Relaxed structures: P4mm PbTiO3(100) on P63/mmc WS2(0001)

5 cells of PbTiO3(100) on 9 of WS2(0001), with [011] along [1-100]; the film is strained by +2.1% and −4.9% in the plane and +1.1% along its normal. The learned potential PET-MAD placed the film on the substrate, for up to three pairs of terminations. DFT then relaxed up to 6 Å on each side of the interface, with the rest of the substrate held and the rest of the film rigid, and the same atoms of each slab alone.

The strained slab of P4mm PbTiO3(100) alone (75 O, 25 Pb and 25 Ti atoms), relaxed in r2SCAN+rVV10:
125
Lattice="0 5.4861 0 -14.2533 -2.7431 0 0 0 30.72" pbc="T T F"
O -13.436 -1.391 6.547
O -10.586 -1.38 6.542
O -7.734 -1.392 6.546
O -4.884 1.348 6.545
O -13.436 1.362 6.542
O -10.585 1.353 6.546
O -7.735 1.362 6.544
O -2.033 1.359 6.543
O -4.885 4.101 6.544
O -2.033 4.091 6.545
Ti -12.239 -0.012 6.678
Ti -6.537 -0.01 6.678
Ti -0.837 -0.016 6.678
Ti -9.388 2.733 6.678
Ti -3.688 2.729 6.678
Pb -9.464 -0.007 8.357
Pb -3.763 -0.01 8.361
Pb -12.316 2.734 8.359
Pb -6.614 2.737 8.36
Pb -0.912 2.731 8.357
O -12.02 -0.015 8.499
O -6.319 -0.016 8.499
O -0.619 -0.018 8.499
O -9.171 2.728 8.499
O -3.469 2.724 8.499
O -13.451 -1.406 10.48
O -10.604 -1.374 10.473
O -7.75 -1.406 10.481
Ti -12.268 -0.008 10.507
Ti -6.567 -0.008 10.507
Ti -0.866 -0.01 10.507
O -10.6 1.337 10.481
O -4.898 1.335 10.481
O -13.455 1.368 10.474
O -7.754 1.368 10.473
O -2.052 1.367 10.473
Ti -9.418 2.735 10.507
Ti -3.716 2.734 10.507
O -4.902 4.111 10.472
O -2.049 4.079 10.48
O -11.991 -0.026 12.435
Pb -9.551 0.014 12.434
O -6.29 -0.026 12.435
Pb -3.85 0.014 12.434
O -0.588 -0.026 12.435
O -9.14 2.717 12.435
O -3.439 2.717 12.435
Pb -12.402 2.757 12.434
Pb -6.701 2.757 12.434
Pb -0.999 2.757 12.434
O -13.432 -1.439 14.402
O -10.6 -1.38 14.403
O -7.73 -1.439 14.402
Ti -12.251 0.006 14.403
Ti -6.55 0.006 14.403
Ti -0.849 0.006 14.403
O -10.581 1.304 14.402
O -4.88 1.304 14.402
O -13.451 1.363 14.403
O -7.75 1.363 14.403
O -2.048 1.363 14.403
Ti -9.401 2.749 14.403
Ti -3.699 2.749 14.403
O -2.029 4.048 14.402
O -4.899 4.106 14.403
O -11.991 -0.026 16.374
Pb -9.551 0.014 16.372
O -6.29 -0.026 16.374
Pb -3.85 0.014 16.372
O -0.588 -0.026 16.374
O -9.14 2.717 16.374
O -3.439 2.717 16.374
Pb -12.402 2.757 16.372
Pb -6.701 2.757 16.372
Pb -0.999 2.757 16.372
O -13.432 -1.439 18.34
O -10.6 -1.38 18.342
O -7.73 -1.439 18.34
Ti -12.251 0.006 18.341
Ti -6.55 0.006 18.341
Ti -0.849 0.006 18.341
O -10.581 1.304 18.34
O -4.88 1.304 18.34
O -13.451 1.363 18.342
O -7.75 1.363 18.342
O -2.048 1.363 18.342
Ti -9.401 2.749 18.341
Ti -3.699 2.749 18.341
O -2.029 4.048 18.34
O -4.899 4.106 18.342
O -11.98 -0.027 20.293
Pb -9.577 0.015 20.267
O -6.279 -0.027 20.293
Pb -3.876 0.015 20.267
O -0.578 -0.027 20.293
O -9.13 2.716 20.293
O -3.428 2.716 20.293
Pb -12.428 2.758 20.267
Pb -6.727 2.758 20.267
Pb -1.025 2.758 20.267
O -13.423 -1.444 22.296
O -7.722 -1.444 22.296
O -10.578 -1.339 22.304
Ti -12.258 -0.01 22.321
Ti -6.557 -0.01 22.321
Ti -0.856 -0.01 22.321
O -10.573 1.299 22.296
O -4.871 1.299 22.296
O -13.428 1.404 22.304
O -7.727 1.404 22.304
O -2.026 1.404 22.304
Ti -9.408 2.733 22.321
Ti -3.706 2.733 22.321
O -2.021 4.042 22.296
O -4.876 4.147 22.304
O -11.986 -0.015 24.183
Pb -9.73 -0.012 24.156
O -6.285 -0.015 24.183
Pb -4.029 -0.012 24.156
O -0.584 -0.015 24.183
Pb -12.581 2.731 24.156
O -9.136 2.728 24.183
Pb -6.879 2.731 24.156
O -3.434 2.728 24.183
Pb -1.178 2.731 24.156

The interface (75 O, 25 Pb, 72 S, 25 Ti and 36 W atoms), relaxed in r2SCAN+rVV10:
233
Lattice="0 5.4861 0 -14.2533 -2.7431 0 0 0 56" pbc="T T F"
S -12.668 -1.83 6.785
S -11.085 0.913 6.785
S -7.917 0.913 6.785
S -4.75 0.913 6.785
S -1.583 0.913 6.785
S -9.501 3.656 6.785
S -6.334 3.656 6.785
S -3.166 3.656 6.785
S 0.001 3.656 6.785
W -11.086 -0.916 8.347
W -7.919 -0.916 8.347
W -12.67 1.827 8.347
W -9.503 1.827 8.347
W -6.335 1.827 8.347
W -3.168 1.827 8.347
W -0.001 1.827 8.347
W -4.752 4.57 8.347
W -1.584 4.57 8.347
S -12.669 -1.829 9.909
S -9.502 -1.829 9.909
S -11.086 0.914 9.909
S -7.918 0.914 9.909
S -4.751 0.914 9.909
S -1.584 0.914 9.909
S -6.335 3.657 9.909
S -3.167 3.657 9.909
S 0 3.657 9.909
S -11.086 -0.914 12.962
S -7.919 -0.914 12.962
S -4.751 -0.914 12.962
S -12.67 1.829 12.962
S -9.502 1.829 12.962
S -6.335 1.829 12.962
S -3.167 1.829 12.962
S 0 1.829 12.962
S -1.584 4.572 12.962
W -12.67 -1.829 14.524
W -9.502 -1.829 14.524
W -11.086 0.914 14.524
W -7.919 0.914 14.524
W -4.751 0.914 14.524
W -1.584 0.914 14.524
W -6.335 3.657 14.524
W -3.167 3.657 14.524
W 0 3.657 14.524
S -11.086 -0.914 16.086
S -7.919 -0.914 16.086
S -4.751 -0.914 16.086
S -12.67 1.829 16.086
S -9.502 1.829 16.086
S -6.335 1.829 16.086
S -3.167 1.829 16.086
S 0 1.829 16.086
S -1.584 4.572 16.086
S -12.67 -1.829 19.172
S -9.502 -1.829 19.172
S -11.086 0.914 19.172
S -7.919 0.914 19.172
S -4.751 0.914 19.172
S -1.584 0.914 19.172
S -6.335 3.657 19.172
S -3.167 3.657 19.172
S 0 3.657 19.172
W -11.086 -0.914 20.733
W -7.919 -0.914 20.733
W -4.751 -0.914 20.733
W -12.67 1.829 20.733
W -9.502 1.829 20.733
W -6.335 1.829 20.733
W -3.167 1.829 20.733
W 0 1.829 20.733
W -1.584 4.572 20.733
S -12.67 -1.829 22.295
S -9.502 -1.829 22.295
S -11.086 0.914 22.295
S -7.919 0.914 22.295
S -4.751 0.914 22.295
S -1.584 0.914 22.295
S -6.335 3.657 22.295
S -3.167 3.657 22.295
S 0 3.657 22.295
S -11.093 -0.896 25.407
S -7.927 -0.894 25.404
S -4.757 -0.895 25.402
S -12.674 1.849 25.405
S -9.511 1.85 25.406
S -6.343 1.85 25.403
S -3.176 1.848 25.403
S -0.007 1.849 25.404
S -1.589 4.591 25.402
W -12.678 -1.811 26.969
W -9.508 -1.809 26.971
W -11.093 0.934 26.969
W -7.927 0.936 26.966
W -4.761 0.933 26.965
W -1.593 0.933 26.965
W -6.341 3.679 26.967
W -3.172 3.677 26.966
W -0.006 3.68 26.966
S -11.096 -0.898 28.529
S -7.922 -0.886 28.528
S -4.754 -0.897 28.53
S -12.677 1.847 28.536
S -9.507 1.846 28.536
S -3.178 1.845 28.527
S -6.346 1.851 28.529
S -0.014 1.853 28.524
S -1.586 4.595 28.531
Pb -14.13 -2.112 31.64
O -13.587 0.322 31.617
Pb -5.583 0.625 31.626
O -7.873 0.711 31.618
O -2.161 0.751 31.616
O -5.024 3.023 31.616
O -10.73 3.242 31.617
Pb -8.436 3.166 31.641
Pb -2.735 3.154 31.625
Pb -11.296 0.445 31.665
O -6.576 -0.914 33.426
O -0.879 4.581 33.432
O -3.738 4.691 33.422
O -12.144 -0.819 33.529
O -9.367 -0.845 33.479
Ti -13.856 0.523 33.485
Ti -8.136 0.504 33.481
Ti -2.446 0.515 33.481
O -12.213 1.828 33.474
O -9.287 1.982 33.533
Ti -10.99 3.238 33.474
Ti -5.292 3.271 33.481
O -6.376 1.748 33.568
O -0.683 1.752 33.573
O -3.515 2.031 33.565
Pb -13.992 -2.186 35.534
O -13.58 0.494 35.499
Pb -11.151 0.516 35.524
O -7.871 0.497 35.5
Pb -5.441 0.549 35.532
O -2.177 0.491 35.496
O -10.725 3.245 35.505
Pb -8.303 3.277 35.524
O -5.023 3.256 35.496
Pb -2.59 3.274 35.531
O -12.191 -0.855 37.452
O -9.32 -0.914 37.451
O -6.489 -0.855 37.452
Ti -13.842 0.531 37.452
Ti -8.14 0.531 37.452
Ti -2.439 0.531 37.452
O -12.171 1.829 37.451
O -6.47 1.829 37.451
O -0.768 1.829 37.451
O -9.34 1.888 37.452
O -3.639 1.888 37.452
Ti -10.991 3.274 37.452
Ti -5.29 3.274 37.452
O -3.619 4.572 37.451
O -0.788 4.631 37.452
Pb -13.992 -2.204 39.422
O -13.581 0.499 39.423
Pb -11.142 0.539 39.422
O -7.88 0.499 39.423
Pb -5.44 0.539 39.422
O -2.179 0.499 39.423
O -10.731 3.242 39.423
O -5.029 3.242 39.423
Pb -8.291 3.282 39.422
Pb -2.59 3.282 39.422
O -12.191 -0.855 41.391
O -9.32 -0.914 41.39
O -6.489 -0.855 41.391
Ti -13.842 0.531 41.39
Ti -8.14 0.531 41.39
Ti -2.439 0.531 41.39
O -12.171 1.829 41.39
O -6.47 1.829 41.39
O -0.768 1.829 41.39
O -9.34 1.888 41.391
O -3.639 1.888 41.391
Ti -10.991 3.274 41.39
Ti -5.29 3.274 41.39
O -3.619 4.572 41.39
O -0.788 4.631 41.391
Pb -13.992 -2.204 43.36
O -13.581 0.499 43.361
Pb -11.142 0.539 43.36
O -7.88 0.499 43.361
Pb -5.44 0.539 43.36
O -2.179 0.499 43.361
O -10.731 3.242 43.361
O -5.029 3.242 43.361
Pb -8.291 3.282 43.36
Pb -2.59 3.282 43.36
O -12.188 -0.853 45.315
O -9.33 -0.89 45.31
O -6.487 -0.853 45.315
Ti -13.851 0.518 45.29
Ti -8.15 0.518 45.29
Ti -2.448 0.518 45.29
O -12.18 1.853 45.31
O -9.337 1.89 45.315
O -6.479 1.854 45.31
O -3.636 1.89 45.315
O -0.778 1.854 45.31
Ti -11 3.261 45.29
Ti -5.299 3.261 45.29
O -3.628 4.597 45.31
O -0.785 4.633 45.315
O -13.606 0.502 47.289
O -7.905 0.502 47.289
O -2.203 0.502 47.289
O -10.755 3.245 47.289
O -5.054 3.245 47.289
Pb -13.923 -2.215 47.422
Pb -11.072 0.528 47.422
Pb -5.371 0.528 47.422
Pb -8.221 3.271 47.422
Pb -2.52 3.271 47.422
Ti -13.837 0.517 49.115
Ti -8.136 0.517 49.115
Ti -2.435 0.517 49.115
Ti -10.987 3.26 49.115
Ti -5.285 3.26 49.115
O -12.182 -0.863 49.259
O -9.331 -0.871 49.251
O -6.481 -0.863 49.259
O -12.181 1.872 49.251
O -9.331 1.88 49.259
O -6.48 1.872 49.251
O -3.63 1.88 49.259
O -0.779 1.872 49.251
O -3.629 4.615 49.251
O -0.779 4.623 49.259

The strained slab of P4mm PbTiO3(100) alone (75 O, 25 Pb and 25 Ti atoms), relaxed in r2SCAN+rVV10:
125
Lattice="0 5.4861 0 -14.2533 -2.7431 0 0 0 30.72" pbc="T T F"
Pb -14.149 -2.124 6.538
O -10.722 -1.981 6.545
O -13.575 0.295 6.546
O -7.87 0.282 6.545
Pb -11.299 0.41 6.534
O -2.171 0.61 6.544
Pb -8.45 3.364 6.54
O -5.038 3.438 6.545
Pb -5.596 0.376 6.555
Pb -2.764 3.312 6.577
O -9.435 1.827 8.332
O -12.273 1.945 8.348
Ti -13.838 0.54 8.403
Ti -8.151 0.525 8.404
Ti -2.433 0.555 8.393
O -6.56 1.915 8.37
O -3.643 1.97 8.397
Ti -10.996 3.259 8.408
Ti -5.305 3.252 8.411
O -3.585 4.61 8.438
O -0.828 4.6 8.367
O -9.2 -1.011 8.495
O -12.055 -0.705 8.492
O -6.377 -0.724 8.492
O -0.7 1.767 8.475
O -13.569 0.517 10.424
O -7.873 0.518 10.424
O -2.165 0.51 10.43
O -10.718 3.244 10.422
O -5.019 3.27 10.426
Pb -2.604 3.329 10.445
Pb -14.009 -2.177 10.451
Pb -11.15 0.538 10.455
Pb -5.45 0.528 10.454
Pb -8.297 3.302 10.459
O -9.317 -0.897 12.378
O -12.187 -0.839 12.379
O -6.486 -0.839 12.379
Ti -13.838 0.547 12.379
Ti -8.137 0.547 12.379
Ti -2.436 0.547 12.379
O -12.168 1.846 12.378
O -6.466 1.846 12.378
O -0.765 1.846 12.378
O -9.337 1.904 12.379
O -3.635 1.904 12.379
Ti -10.988 3.29 12.379
Ti -5.286 3.29 12.379
O -3.616 4.589 12.378
O -0.785 4.647 12.379
Pb -13.989 -2.187 14.349
O -13.578 0.516 14.35
O -7.877 0.516 14.35
O -2.175 0.516 14.35
Pb -11.138 0.556 14.349
Pb -5.437 0.556 14.349
O -10.727 3.259 14.35
Pb -8.288 3.299 14.349
O -5.026 3.259 14.35
Pb -2.586 3.299 14.349
O -9.317 -0.897 16.317
O -12.187 -0.839 16.318
O -6.486 -0.839 16.318
Ti -13.838 0.547 16.317
Ti -8.137 0.547 16.317
Ti -2.436 0.547 16.317
O -12.168 1.846 16.317
O -6.466 1.846 16.317
O -0.765 1.846 16.317
O -9.337 1.904 16.318
O -3.635 1.904 16.318
Ti -10.988 3.29 16.317
Ti -5.286 3.29 16.317
O -3.616 4.589 16.317
O -0.785 4.647 16.318
Pb -13.989 -2.187 18.287
O -13.578 0.516 18.288
O -7.877 0.516 18.288
O -2.175 0.516 18.288
Pb -11.138 0.556 18.287
Pb -5.437 0.556 18.287
O -10.727 3.259 18.288
Pb -8.288 3.299 18.287
O -5.026 3.259 18.288
Pb -2.586 3.299 18.287
O -9.326 -0.873 20.237
O -12.184 -0.837 20.242
O -6.483 -0.837 20.242
Ti -13.848 0.534 20.217
Ti -8.146 0.534 20.217
Ti -2.445 0.534 20.217
O -12.177 1.87 20.237
O -9.334 1.906 20.242
O -6.476 1.87 20.237
O -3.633 1.906 20.242
O -0.774 1.87 20.237
Ti -10.997 3.277 20.217
Ti -5.296 3.277 20.217
O -3.625 4.613 20.237
O -0.782 4.649 20.242
O -13.602 0.518 22.216
O -7.901 0.518 22.216
O -2.2 0.518 22.216
O -10.752 3.261 22.216
O -5.051 3.261 22.216
Pb -13.919 -2.199 22.349
Pb -11.069 0.544 22.349
Pb -5.367 0.544 22.349
Pb -8.218 3.287 22.349
Pb -2.517 3.287 22.349
Ti -13.834 0.534 24.041
Ti -8.133 0.534 24.041
Ti -2.431 0.534 24.041
Ti -10.983 3.277 24.041
Ti -5.282 3.277 24.041
O -9.327 -0.855 24.178
O -12.178 -0.847 24.186
O -6.477 -0.847 24.186
O -12.178 1.888 24.178
O -9.328 1.896 24.186
O -6.476 1.888 24.178
O -3.626 1.896 24.186
O -0.775 1.888 24.178
O -3.626 4.631 24.178
O -0.776 4.639 24.186
